Relaxed structures from a DFT study of gaseous FeO(OH)2; name: dihydroxooxoiron

They can include metastable forms and fragments. An ion may have rearranged or come apart. Learned potentials proposed many of the starting structures.

The neutral form of FeO(OH)2 (1 Fe, 2 H and 3 O atoms, quintet), relaxed in ωB97X-D3(BJ):
6
pbc="F F F"
Fe 0.081 -0.021 -0.01
O -1.436 0.395 0.192
O 0.438 -1.382 1.044
H -0.206 -1.783 1.632
O 0.801 1.044 -1.208
H 0.32 1.748 -1.649

The cation of FeO(OH)2 (1 Fe, 2 H and 3 O atoms, charge +1, quartet), relaxed in ωB97X-D3(BJ):
6
pbc="F F F"
Fe -0.089 0.014 -0.013
O -1.654 0.263 -0.245
O 0.271 -1.133 1.171
H -0.243 -1.696 1.772
O 0.921 0.943 -0.994
H 0.794 1.608 -1.691

The anion of FeO(OH)2 (1 Fe, 2 H and 3 O atoms, charge -1, sextet), relaxed in ωB97X-D3(BJ):
6
pbc="F F F"
Fe -0.185 0.064 0.039
O -1.762 0.6 0.36
O 0.575 -1.428 0.936
H -0.036 -1.811 1.569
O 0.926 0.916 -1.243
H 0.482 1.657 -1.661
